Relaxed crystal structures

CaMn2Bi2 (P21/m), relaxed in r2SCAN:
{"group": "P2_1/m", "cell": {"a": 7.608, "b": 4.39, "c": 7.95, "beta": 93.72}, "sites": [["Ca", "2e", 0.0161, 0.25, 0.2475], ["Mn", "2e", 0.4961, 0.25, 0.1826], ["Mn", "2e", 0.6205, 0.25, 0.579], ["Bi", "2e", 0.2604, 0.25, 0.6115], ["Bi", "2e", 0.7373, 0.25, 0.9192]]}

Ca2MnAs2 (P42/mcm), relaxed in r2SCAN:
{"group": "P4_2/mcm", "cell": {"a": 6.278, "c": 6.059}, "sites": [["Ca", "4i", 0.2906, 0.2906, 0], ["Mn", "2b", 0, 0, 0.25], ["As", "4j", 0.2289, 0.2289, 0.5]]}

Ca2MnSb2 (Ibam), relaxed in r2SCAN:
{"group": "Ibam", "cell": {"a": 13.171, "b": 6.818, "c": 6.42}, "sites": [["Ca", "8j", 0.3602, 0.1954, 0], ["Mn", "4a", 0, 0, 0.25], ["Sb", "8j", 0.1182, 0.2269, 0]]}

Ca2MnSb2 (P42/mcm), relaxed in r2SCAN:
{"group": "P4_2/mcm", "cell": {"a": 6.661, "c": 6.456}, "sites": [["Ca", "4i", 0.2856, 0.2856, 0], ["Mn", "2b", 0, 0, 0.25], ["Sb", "4j", 0.2327, 0.2327, 0.5]]}
